Relaxed structures from a DFT study of a Si dangling bond (backed by three O) near the interface of SiO2 on Si(001) (model 3)

They can include metastable forms and reference structures, such as a clean host or a free molecule. Learned potentials proposed many of the starting structures, and made any amorphous part.

A reaction's end (H7O70Si133, net moment 1 μB), relaxed in r2SCAN:
210
Lattice="10.8886 0 0 0 10.8886 0 0.5359 0.1607 30.0152" pbc="T T T"
O 2.81 8.182 0.147
O 8.318 2.692 0.24
Si 4.389 4.098 0.624
Si 1.655 7.09 0.6
Si 3.931 9.302 0.622
Si 1.275 1.267 0.71
Si 9.129 9.085 0.743
Si 7.245 1.55 0.766
Si 9.43 3.763 0.829
Si 7.444 7.363 0.765
Si 2.816 5.403 1.846
Si 5.573 8.199 1.941
Si 2.827 0.023 1.962
Si 5.667 2.758 2.044
Si 8.319 5.507 1.964
Si 0.085 8.196 1.962
Si 8.294 10.834 2.094
Si 0.044 2.61 2.171
Si 4.222 1.376 3.324
Si 1.486 4.079 3.319
Si 4.217 6.754 3.261
Si 1.451 9.557 3.34
Si 6.975 4.152 3.391
Si 9.71 6.78 3.373
Si 6.836 9.556 3.408
Si 9.628 1.257 3.513
Si 2.848 8.146 4.633
Si 2.853 2.73 4.69
Si 0.159 5.425 4.734
Si 5.555 5.46 4.719
Si 8.276 8.158 4.688
Si 5.527 0.033 4.763
Si 8.288 2.729 4.753
Si 0.142 10.838 4.812
Si 1.5 1.368 6.088
Si 6.911 1.385 6.108
Si 4.206 4.087 6.074
Si 9.676 4.068 6.095
Si 1.516 6.808 6.064
Si 6.926 6.815 6.079
Si 4.17 9.51 6.061
Si 9.627 9.488 6.108
Si 8.295 5.435 7.427
Si 2.859 5.451 7.446
Si 11.015 8.139 7.436
Si 5.555 8.178 7.434
Si 2.835 10.878 7.44
Si 8.282 10.892 7.449
Si 0.135 2.709 7.462
Si 5.559 2.742 7.454
Si 4.195 1.367 8.783
Si 9.648 1.355 8.828
Si 1.501 4.075 8.805
Si 6.94 4.089 8.811
Si 4.216 6.814 8.821
Si 9.663 6.779 8.793
Si 1.467 9.519 8.8
Si 6.906 9.543 8.806
Si 8.282 8.148 10.118
Si 2.866 2.722 10.169
Si 8.285 2.727 10.19
Si 11.021 5.419 10.156
Si 5.591 5.451 10.174
Si 2.836 8.18 10.172
Si 5.541 10.926 10.154
Si 11.011 10.871 10.178
Si 1.51 1.35 11.519
Si 6.872 1.394 11.545
Si 4.24 4.083 11.537
Si 9.671 4.084 11.546
Si 1.496 6.768 11.515
Si 6.957 6.811 11.533
Si 9.617 9.491 11.492
Si 4.184 9.584 11.522
Si 10.955 8.084 12.828
Si 5.575 8.22 12.816
Si 8.208 10.84 12.81
Si 11.052 2.705 12.864
Si 2.903 5.448 12.891
Si 8.318 5.45 12.922
Si 2.846 10.922 12.949
Si 5.56 2.77 12.987
Si 9.589 1.31 14.072
Si 1.425 9.431 14.128
Si 1.558 4.054 14.229
Si 4.276 6.889 14.205
Si 6.964 4.157 14.347
Si 9.66 6.79 14.332
Si 6.881 9.524 14.259
Si 4.199 1.407 14.384
Si 10.88 10.75 15.387
Si 8.371 2.674 15.539
Si 2.81 8.173 15.521
Si 11.098 5.39 15.594
Si 8.262 8.197 15.642
Si 5.763 5.761 15.653
Si 5.576 10.901 15.685
Si 3.045 2.975 15.757
O 1.066 0.886 16.087
Si 10.108 3.644 16.787
Si 7.26 1.151 16.938
Si 4.215 4.631 16.867
Si 1.788 6.562 16.893
Si 3.996 9.625 16.897
Si 9.402 9.761 16.911
Si 0.822 2.006 17.235
O 2.337 2.605 17.25
Si 6.914 7.134 17.254
O 3.011 5.61 17.43
O 8.344 10.909 17.444
H 3.085 10.557 17.62
O 5.009 4.004 18.142
O 6.745 1.992 18.241
H 9.713 4.02 18.156
O 1.073 7.213 18.204
O 9.988 8.997 18.241
Si 5.383 8.537 18.388
O 11.194 1.204 18.543
Si 6.306 3.409 18.89
O 7.554 4.455 18.897
O 9.559 6.436 18.948
Si 10.615 7.677 18.956
Si 7.982 6.021 19.126
O 5.993 9.827 19.23
O 4.801 7.511 19.543
Si 10.921 1.234 20.132
O 5.839 3.149 20.399
O 9.332 1.179 20.499
O 11.04 8.117 20.453
O 4.674 0.807 20.732
O 0.673 2.606 20.663
O 7.714 6.312 20.716
Si 5.655 10.415 20.71
O 0.698 10.769 20.743
O 3.255 2.964 21.041
Si 4.583 7.676 21.147
Si 4.721 2.346 21.24
O 1.593 4.976 21.402
Si 10.931 9.432 21.392
O 7.039 10.903 21.361
O 3.058 7.263 21.484
O 4.923 9.218 21.532
Si 8.597 0.252 21.62
Si 1.774 3.354 21.57
O 9.349 9.707 21.638
O 5.543 6.711 22.013
Si 7.033 6.114 22.18
Si 2.346 6.077 22.32
O 6.991 4.558 22.652
O 5.231 2.509 22.771
O 0.781 9.165 22.791
H 2.951 0.322 23.054
O 8.751 0.962 23.056
O 1.475 2.85 23.073
O 3.488 5.237 23.107
O 7.783 6.96 23.344
O 1.382 6.707 23.446
Si 6.215 3.492 23.607
H 1.955 3.227 23.817
Si 0.706 8.076 23.976
O 10.075 7.729 24.327
Si 8.093 1.194 24.504
O 7.221 2.558 24.46
Si 3.923 5.109 24.647
O 5.339 4.345 24.672
Si 8.618 7.206 24.709
O 7.185 10.787 24.912
O 2.743 4.2 25.307
O 4.037 6.557 25.336
O 1.429 8.661 25.276
O 9.32 1.404 25.537
O 8.723 5.793 25.516
O 7.972 8.354 25.663
O 5.455 8.791 25.711
O 2.902 10.752 25.849
Si 6.888 9.536 25.909
O 0.759 2.673 26.158
H 3.04 0.647 26.39
Si 4.545 7.647 26.424
Si 2.17 9.452 26.468
Si 10.159 2.209 26.647
Si 2.037 3.55 26.603
O 9.357 3.583 26.989
Si 8.975 5.164 26.987
O 3.263 8.394 27.072
O 3.134 2.565 27.289
O 5.295 4.131 27.414
O 6.93 10.161 27.414
O 5.403 6.812 27.532
O 1.658 4.742 27.613
O 1.104 9.912 27.6
O 5.37 1.421 27.74
O 10.203 5.998 27.675
O 7.611 5.34 27.832
O 10.372 1.167 27.879
Si 4.574 2.801 28.007
Si 6.026 5.426 28.096
Si 6.156 0.203 28.485
Si 0.587 5.503 28.556
Si 11.015 10.737 28.588
O 9.89 9.723 29.179
O 1.378 6.708 29.285
H 7.694 7.29 29.346
O 5.097 10.168 29.294
O 7.214 0.906 29.477
O 4.384 3.105 29.586
O 10.906 4.43 29.612
H 2.32 2.345 29.702
O 5.763 5.333 29.701
O 0.926 0.307 29.915

A reaction's end (H7O70Si133, net moment 1 μB), relaxed in r2SCAN:
210
Lattice="10.8886 0 0 0 10.8886 0 0.5359 0.1607 30.0152" pbc="T T T"
O 2.809 8.2 0.117
O 8.307 2.708 0.265
Si 4.39 4.07 0.624
Si 1.672 7.095 0.611
Si 3.93 9.308 0.642
Si 1.298 1.325 0.758
Si 7.247 1.575 0.835
Si 7.449 7.379 0.792
Si 9.134 9.089 0.763
Si 9.389 3.785 0.907
Si 2.823 5.397 1.834
Si 2.833 0.036 1.973
Si 8.294 5.526 2.014
Si 0.085 8.194 1.962
Si 5.571 8.214 1.951
Si 5.655 2.769 2.078
Si 8.301 10.833 2.109
Si 10.917 2.624 2.202
Si 4.216 1.383 3.347
Si 1.489 4.088 3.326
Si 4.213 6.76 3.26
Si 1.449 9.561 3.341
Si 6.953 4.171 3.427
Si 9.709 6.795 3.392
Si 6.837 9.564 3.422
Si 9.619 1.261 3.537
Si 2.844 8.149 4.619
Si 2.846 2.74 4.69
Si 0.161 5.432 4.732
Si 5.535 5.478 4.735
Si 8.275 8.171 4.684
Si 5.526 0.04 4.766
Si 8.275 2.74 4.752
Si 0.141 10.839 4.813
Si 1.496 1.375 6.086
Si 6.907 1.396 6.11
Si 4.192 4.096 6.079
Si 9.672 4.073 6.089
Si 1.515 6.817 6.059
Si 6.925 6.83 6.079
Si 4.164 9.512 6.053
Si 9.621 9.493 6.107
Si 11.017 2.716 7.45
Si 5.551 2.751 7.444
Si 8.292 5.441 7.412
Si 2.85 5.459 7.439
Si 11.011 8.143 7.421
Si 5.55 8.188 7.424
Si 2.832 10.882 7.425
Si 8.278 10.9 7.438
Si 4.19 1.374 8.771
Si 9.641 1.362 8.815
Si 1.493 4.082 8.794
Si 6.937 4.096 8.796
Si 4.21 6.822 8.809
Si 9.658 6.785 8.779
Si 1.462 9.524 8.783
Si 6.902 9.552 8.795
Si 2.86 2.728 10.149
Si 11.014 5.425 10.139
Si 8.278 8.154 10.098
Si 5.537 10.934 10.139
Si 8.279 2.734 10.172
Si 5.587 5.456 10.154
Si 2.83 8.188 10.153
Si 11.005 10.876 10.157
Si 1.504 1.355 11.498
Si 6.87 1.4 11.531
Si 4.235 4.088 11.515
Si 9.664 4.089 11.526
Si 1.489 6.777 11.497
Si 6.952 6.817 11.512
Si 9.611 9.497 11.474
Si 4.177 9.591 11.502
Si 11.046 2.71 12.839
Si 10.949 8.095 12.811
Si 5.568 8.226 12.791
Si 8.21 10.846 12.795
Si 2.898 5.455 12.864
Si 8.31 5.455 12.898
Si 2.838 10.927 12.927
Si 5.551 2.774 12.965
Si 9.595 1.315 14.061
Si 1.417 9.445 14.114
Si 1.551 4.06 14.197
Si 4.267 6.898 14.18
Si 6.872 9.529 14.235
Si 6.958 4.16 14.322
Si 9.651 6.795 14.307
Si 4.191 1.409 14.362
Si 10.871 10.751 15.385
Si 8.361 2.676 15.516
Si 2.803 8.18 15.501
Si 11.092 5.396 15.562
Si 5.751 5.761 15.624
Si 8.243 8.193 15.62
Si 3.037 2.983 15.722
Si 5.568 10.902 15.666
O 1.043 0.846 16.164
Si 10.095 3.656 16.754
Si 4.206 4.634 16.836
Si 7.254 1.149 16.914
Si 1.783 6.562 16.862
Si 3.99 9.626 16.885
Si 9.38 9.751 16.884
Si 0.815 2.036 17.233
O 2.331 2.627 17.223
Si 6.891 7.133 17.231
O 3.006 5.612 17.413
O 8.337 10.908 17.437
H 3.088 10.554 17.625
O 4.995 4.001 18.12
H 9.709 4.033 18.127
O 6.736 1.983 18.229
O 1.066 7.203 18.185
O 9.978 8.997 18.226
Si 5.364 8.525 18.378
O 11.22 1.338 18.614
Si 6.294 3.405 18.856
O 7.543 4.449 18.885
O 9.545 6.429 18.929
Si 10.603 7.666 18.917
Si 7.964 6.02 19.084
O 5.976 9.805 19.25
O 4.773 7.506 19.549
Si 10.887 1.255 20.174
O 5.826 3.148 20.374
O 11.028 8.096 20.429
O 9.288 1.17 20.503
O 4.643 0.803 20.741
O 7.695 6.317 20.683
Si 5.614 10.401 20.712
O 0.654 10.761 20.733
O 0.603 2.571 20.88
O 3.245 2.97 21.039
Si 4.555 7.668 21.146
Si 4.718 2.349 21.219
Si 10.888 9.412 21.345
O 6.99 10.886 21.399
O 3.035 7.222 21.498
O 4.855 9.22 21.541
Si 8.558 0.219 21.603
O 1.534 4.921 21.564
O 9.303 9.67 21.594
Si 1.799 3.305 21.67
O 5.551 6.747 22.031
Si 7.038 6.131 22.148
Si 2.334 6.065 22.383
O 6.983 4.579 22.642
O 5.243 2.503 22.751
O 0.728 9.171 22.765
O 8.764 0.895 23.057
O 3.508 5.265 23.148
O 1.843 2.765 23.202
O 7.85 6.959 23.299
O 1.383 6.745 23.511
Si 6.221 3.494 23.582
H 1.035 2.698 23.714
Si 0.684 8.12 23.971
O 7.253 2.563 24.417
O 10.074 7.82 24.441
Si 8.12 1.203 24.494
O 5.348 4.308 24.677
Si 3.975 5.144 24.672
Si 8.61 7.21 24.7
O 7.197 10.823 24.975
O 4.226 6.645 25.248
O 1.475 8.814 25.214
O 9.382 1.43 25.485
O 2.79 4.419 25.483
O 8.745 5.804 25.501
O 7.845 8.31 25.637
O 5.362 8.998 25.882
Si 6.918 9.582 25.985
H 4.127 10.364 25.952
O 0.817 2.672 26.084
O 3.197 10.674 26.101
H 3.174 0.683 26.523
Si 4.604 7.634 26.455
Si 10.208 2.231 26.616
Si 2.083 3.549 26.624
Si 2.136 9.326 26.561
O 9.409 3.598 26.941
Si 9.031 5.179 26.974
O 3.225 8.267 27.077
O 3.208 2.486 27.183
O 5.359 4.106 27.39
O 5.471 6.8 27.526
O 7.037 10.172 27.485
O 10.295 5.99 27.61
O 1.141 10.012 27.572
O 5.401 1.367 27.692
O 10.407 1.197 27.846
O 1.655 4.571 27.778
O 7.668 5.338 27.822
Si 4.631 2.771 27.975
Si 6.085 5.394 28.108
Si 6.195 0.201 28.541
Si 0.601 5.485 28.609
Si 11.023 10.796 28.627
O 9.934 9.747 29.178
O 1.426 6.711 29.254
O 5.103 10.151 29.275
H 7.69 7.281 29.375
O 7.196 0.959 29.521
O 4.417 3.079 29.539
O 10.81 4.518 29.675
O 5.787 5.297 29.691
H 2.337 2.423 29.76
O 0.984 0.372 29.891

A reaction's end (H7O70Si133, net moment 1 μB), relaxed in r2SCAN:
210
Lattice="10.8886 0 0 0 10.8886 0 0.5359 0.1607 30.0152" pbc="T T T"
O 2.804 8.193 0.142
O 8.314 2.706 0.232
Si 4.394 4.122 0.631
Si 1.646 7.105 0.597
Si 3.924 9.315 0.618
Si 1.285 1.283 0.703
Si 9.132 9.108 0.743
Si 7.242 1.566 0.764
Si 9.431 3.775 0.816
Si 7.447 7.382 0.762
Si 2.808 5.417 1.843
Si 5.57 8.211 1.935
Si 2.827 0.036 1.963
Si 5.672 2.78 2.049
Si 8.322 5.521 1.957
Si 0.085 8.214 1.963
Si 8.29 10.851 2.094
Si 10.926 2.615 2.162
Si 4.224 1.391 3.321
Si 1.48 4.085 3.313
Si 4.214 6.766 3.257
Si 1.452 9.571 3.342
Si 6.982 4.168 3.393
Si 9.71 6.793 3.37
Si 6.832 9.568 3.404
Si 9.624 1.271 3.514
Si 2.847 8.157 4.632
Si 2.85 2.741 4.686
Si 0.157 5.434 4.73
Si 5.553 5.472 4.715
Si 8.273 8.169 4.685
Si 5.526 0.045 4.76
Si 8.288 2.742 4.756
Si 0.14 10.85 4.811
Si 1.498 1.378 6.087
Si 6.91 1.395 6.106
Si 4.204 4.097 6.07
Si 9.676 4.079 6.096
Si 1.515 6.816 6.061
Si 6.924 6.826 6.078
Si 4.168 9.521 6.059
Si 9.625 9.497 6.105
Si 8.291 5.445 7.425
Si 2.857 5.459 7.443
Si 11.013 8.146 7.432
Si 5.553 8.188 7.433
Si 2.832 10.887 7.438
Si 8.28 10.9 7.448
Si 0.135 2.718 7.462
Si 5.556 2.75 7.452
Si 4.194 1.375 8.782
Si 9.646 1.362 8.826
Si 1.501 4.083 8.804
Si 6.937 4.096 8.809
Si 4.214 6.822 8.819
Si 9.661 6.786 8.791
Si 1.465 9.525 8.797
Si 6.904 9.551 8.805
Si 8.28 8.153 10.116
Si 2.865 2.728 10.167
Si 8.282 2.733 10.189
Si 11.019 5.424 10.154
Si 5.588 5.457 10.172
Si 2.833 8.185 10.172
Si 5.539 10.932 10.153
Si 11.009 10.877 10.176
Si 1.509 1.355 11.516
Si 6.87 1.398 11.543
Si 4.238 4.089 11.536
Si 9.669 4.088 11.545
Si 1.492 6.772 11.515
Si 6.955 6.815 11.531
Si 9.615 9.494 11.491
Si 4.183 9.588 11.521
Si 10.95 8.085 12.829
Si 5.572 8.222 12.814
Si 8.206 10.843 12.807
Si 11.051 2.708 12.862
Si 2.898 5.451 12.891
Si 8.315 5.454 12.92
Si 2.842 10.925 12.947
Si 5.556 2.774 12.985
Si 9.59 1.31 14.068
Si 1.421 9.433 14.125
Si 1.555 4.055 14.231
Si 4.272 6.891 14.204
Si 6.963 4.158 14.344
Si 9.656 6.79 14.334
Si 6.881 9.525 14.255
Si 4.195 1.411 14.381
Si 10.877 10.748 15.386
Si 8.374 2.675 15.534
Si 2.806 8.175 15.52
Si 11.094 5.388 15.598
Si 8.257 8.196 15.645
Si 5.756 5.758 15.65
Si 5.575 10.903 15.676
Si 3.04 2.972 15.762
O 1.062 0.884 16.088
Si 10.106 3.64 16.792
Si 7.261 1.15 16.925
Si 4.21 4.63 16.869
Si 1.783 6.564 16.894
Si 3.993 9.634 16.887
Si 9.399 9.758 16.913
Si 0.818 1.997 17.241
O 2.332 2.599 17.255
Si 6.902 7.132 17.253
O 3.006 5.61 17.43
O 8.341 10.908 17.442
H 3.084 10.566 17.613
O 5.006 4.01 18.147
O 6.743 1.996 18.224
H 9.703 4.015 18.16
O 1.068 7.213 18.206
O 9.985 8.998 18.248
Si 5.363 8.533 18.379
O 11.195 1.185 18.546
Si 6.304 3.406 18.883
O 7.548 4.456 18.907
O 9.551 6.436 18.945
Si 10.61 7.674 18.959
Si 7.974 6.024 19.125
O 5.984 9.805 19.242
O 4.74 7.513 19.519
Si 10.913 1.203 20.134
O 5.84 3.116 20.388
O 9.322 1.138 20.493
O 11.034 8.103 20.461
O 0.657 2.574 20.676
O 7.705 6.329 20.713
Si 5.649 10.381 20.725
O 4.669 0.774 20.763
O 0.698 10.746 20.756
O 3.25 2.935 21.006
Si 4.538 7.652 21.126
Si 4.716 2.327 21.228
O 1.584 4.937 21.384
Si 10.935 9.411 21.41
O 7.035 10.856 21.381
O 3.013 7.25 21.482
O 4.904 9.183 21.54
Si 8.594 0.224 21.63
Si 1.776 3.319 21.562
O 9.355 9.685 21.667
O 5.492 6.655 21.959
Si 6.992 6.1 22.158
Si 2.311 6.048 22.308
O 6.984 4.539 22.613
O 5.212 2.509 22.763
O 0.794 9.138 22.809
O 8.747 0.955 23.054
O 1.52 2.803 23.068
O 3.461 5.231 23.105
O 1.308 6.65 23.415
O 7.673 6.953 23.357
Si 6.207 3.494 23.589
H 1.982 3.201 23.813
Si 0.641 8.015 23.961
O 9.985 7.722 24.235
O 7.215 2.563 24.44
Si 8.09 1.202 24.501
O 5.345 4.366 24.647
Si 3.918 5.112 24.64
Si 8.55 7.2 24.694
O 7.172 10.798 24.91
H 4.637 1.535 25.127
H 3.479 10.616 25.162
O 2.756 4.194 25.31
O 4.042 6.572 25.31
O 1.325 8.51 25.32
O 9.311 1.421 25.534
O 8.694 5.799 25.511
O 7.923 8.35 25.66
O 5.406 8.845 25.709
O 2.764 10.715 25.794
Si 6.866 9.553 25.914
O 0.743 2.707 26.152
Si 4.528 7.655 26.414
Si 2.099 9.386 26.434
Si 10.152 2.232 26.644
Si 2.028 3.568 26.611
O 9.337 3.6 26.986
Si 8.954 5.18 26.987
O 3.231 8.382 27.053
O 3.101 2.628 27.361
O 5.278 4.154 27.416
O 6.915 10.178 27.414
O 5.4 6.836 27.516
O 1.063 9.922 27.547
O 1.625 4.8 27.569
O 5.372 1.451 27.743
O 10.169 6.026 27.679
O 7.593 5.358 27.835
O 10.361 1.19 27.876
Si 4.559 2.82 28.017
Si 6.009 5.446 28.095
Si 6.142 0.226 28.487
Si 0.567 5.531 28.542
Si 11.02 10.76 28.567
O 9.901 9.753 29.183
O 1.357 6.731 29.284
H 7.698 7.309 29.343
O 5.087 10.184 29.292
O 7.208 0.912 29.483
O 4.419 3.111 29.606
O 10.904 4.443 29.595
H 2.344 2.393 29.734
O 5.745 5.37 29.7
O 0.972 0.324 29.868

A reaction's end (H7O70Si133, net moment 1 μB), relaxed in r2SCAN:
210
Lattice="10.8886 0 0 0 10.8886 0 0.5359 0.1607 30.0152" pbc="T T T"
O 2.809 8.187 0.124
O 8.318 2.693 0.251
Si 4.396 4.069 0.639
Si 1.67 7.086 0.623
Si 3.929 9.296 0.648
Si 1.298 1.305 0.758
Si 7.255 1.563 0.825
Si 7.452 7.365 0.795
Si 9.135 9.073 0.777
Si 9.416 3.763 0.879
Si 2.824 5.39 1.844
Si 2.835 0.023 1.977
Si 8.318 5.508 1.992
Si 0.089 8.187 1.974
Si 5.574 8.203 1.953
Si 5.668 2.758 2.076
Si 8.303 10.825 2.111
Si 10.924 2.611 2.202
Si 4.221 1.375 3.345
Si 1.492 4.077 3.33
Si 4.217 6.752 3.265
Si 1.453 9.553 3.349
Si 6.973 4.161 3.417
Si 9.713 6.781 3.392
Si 6.838 9.556 3.423
Si 9.622 1.252 3.538
Si 2.849 8.141 4.625
Si 2.853 2.731 4.691
Si 0.163 5.421 4.736
Si 5.548 5.466 4.727
Si 8.278 8.16 4.682
Si 5.528 0.032 4.768
Si 8.281 2.731 4.754
Si 0.143 10.832 4.816
Si 1.499 1.368 6.088
Si 6.909 1.388 6.11
Si 4.201 4.088 6.076
Si 9.675 4.064 6.093
Si 1.518 6.808 6.062
Si 6.928 6.821 6.079
Si 4.167 9.505 6.057
Si 9.623 9.484 6.107
Si 5.555 2.744 7.446
Si 8.294 5.434 7.414
Si 2.857 5.451 7.438
Si 11.013 8.136 7.423
Si 5.553 8.18 7.425
Si 2.834 10.875 7.428
Si 8.281 10.892 7.438
Si 0.132 2.708 7.453
Si 4.192 1.368 8.772
Si 9.643 1.355 8.817
Si 1.498 4.075 8.794
Si 6.939 4.09 8.799
Si 4.213 6.816 8.811
Si 9.659 6.779 8.781
Si 1.464 9.518 8.786
Si 6.904 9.546 8.796
Si 11.017 5.419 10.14
Si 8.279 8.148 10.1
Si 5.538 10.928 10.14
Si 2.862 2.722 10.152
Si 8.281 2.728 10.174
Si 5.588 5.45 10.158
Si 2.832 8.182 10.156
Si 11.007 10.871 10.161
Si 1.505 1.351 11.502
Si 6.868 1.396 11.531
Si 4.236 4.083 11.52
Si 9.666 4.085 11.53
Si 1.491 6.77 11.499
Si 6.953 6.813 11.516
Si 9.612 9.492 11.476
Si 4.178 9.586 11.506
Si 11.047 2.707 12.845
Si 10.95 8.088 12.811
Si 5.569 8.222 12.796
Si 8.206 10.842 12.793
Si 2.899 5.449 12.869
Si 8.312 5.452 12.902
Si 2.84 10.923 12.931
Si 5.552 2.77 12.97
Si 9.588 1.313 14.057
Si 1.417 9.436 14.113
Si 1.553 4.056 14.208
Si 4.268 6.893 14.185
Si 6.872 9.528 14.239
Si 6.958 4.159 14.327
Si 9.652 6.793 14.312
Si 4.191 1.408 14.369
Si 10.872 10.751 15.374
Si 8.362 2.675 15.52
Si 2.802 8.175 15.504
Si 11.093 5.395 15.57
Si 5.751 5.761 15.633
Si 8.25 8.197 15.623
Si 3.037 2.978 15.738
Si 5.568 10.9 15.672
O 1.054 0.866 16.114
Si 10.097 3.654 16.759
Si 4.207 4.632 16.849
Si 7.254 1.15 16.919
Si 1.783 6.561 16.873
Si 3.986 9.623 16.887
Si 9.388 9.759 16.889
Si 0.81 2.023 17.218
O 2.327 2.615 17.236
Si 6.895 7.141 17.236
O 3.007 5.612 17.423
O 8.336 10.908 17.441
H 3.081 10.552 17.623
O 4.998 4.006 18.134
H 9.712 4.025 18.135
O 6.738 1.988 18.233
O 1.069 7.206 18.195
O 9.982 9.002 18.228
Si 5.367 8.539 18.385
O 11.183 1.267 18.56
Si 6.301 3.409 18.865
O 7.549 4.455 18.887
O 9.549 6.439 18.945
Si 10.608 7.676 18.928
Si 7.968 6.026 19.088
O 5.964 9.837 19.241
O 4.798 7.525 19.572
Si 10.899 1.271 20.136
O 5.84 3.151 20.385
O 11.035 8.121 20.435
O 9.31 1.22 20.515
O 0.654 2.62 20.725
O 7.685 6.321 20.686
Si 5.623 10.438 20.706
O 0.664 10.791 20.735
O 4.627 0.823 20.75
O 3.249 3.016 21.033
Si 4.708 2.373 21.219
Si 4.588 7.699 21.169
Si 10.887 9.445 21.343
O 7 10.951 21.361
O 1.562 5.001 21.461
O 3.061 7.289 21.53
Si 8.566 0.262 21.599
Si 1.773 3.377 21.594
O 4.909 9.246 21.559
O 9.3 9.707 21.573
O 5.557 6.755 22.06
Si 7.046 6.131 22.156
Si 2.326 6.112 22.352
O 6.989 4.579 22.648
O 5.211 2.532 22.762
O 0.71 9.201 22.772
O 8.742 0.904 23.069
O 1.542 2.852 23.108
O 3.46 5.268 23.148
O 7.871 6.957 23.297
O 1.355 6.762 23.479
Si 6.213 3.504 23.586
H 1.971 3.314 23.835
Si 0.674 8.138 23.967
O 7.218 2.557 24.432
Si 8.092 1.196 24.504
O 10.074 7.838 24.465
O 5.343 4.348 24.669
Si 3.939 5.126 24.667
Si 8.614 7.212 24.707
O 7.157 10.811 24.963
O 1.492 8.809 25.207
O 4.103 6.6 25.32
O 2.758 4.25 25.369
O 9.332 1.407 25.521
O 8.749 5.806 25.507
O 7.827 8.302 25.634
O 5.335 8.959 25.86
H 4.1 10.391 25.947
Si 6.885 9.565 25.97
O 3.174 10.694 26.111
O 0.798 2.629 26.167
Si 4.561 7.625 26.476
H 3.156 0.693 26.557
Si 10.169 2.21 26.639
Si 2.065 3.519 26.635
Si 2.118 9.337 26.564
O 9.385 3.592 26.946
Si 9.018 5.173 26.979
O 3.206 8.292 27.11
O 3.194 2.481 27.223
O 5.332 4.108 27.396
O 5.449 6.798 27.533
O 7.001 10.155 27.472
O 10.277 5.981 27.632
O 1.105 10.024 27.556
O 5.396 1.368 27.702
O 1.694 4.653 27.701
O 7.648 5.338 27.816
O 10.34 1.18 27.88
Si 4.625 2.768 27.997
Si 6.069 5.394 28.112
Si 6.186 0.191 28.541
Si 0.61 5.48 28.596
Si 10.995 10.788 28.635
O 9.929 9.72 29.191
O 1.412 6.702 29.273
O 5.094 10.148 29.282
H 7.693 7.28 29.375
O 7.202 0.94 29.514
O 4.421 3.073 29.559
O 10.864 4.447 29.635
O 5.783 5.295 29.696
H 2.341 2.403 29.761
O 0.977 0.36 29.888
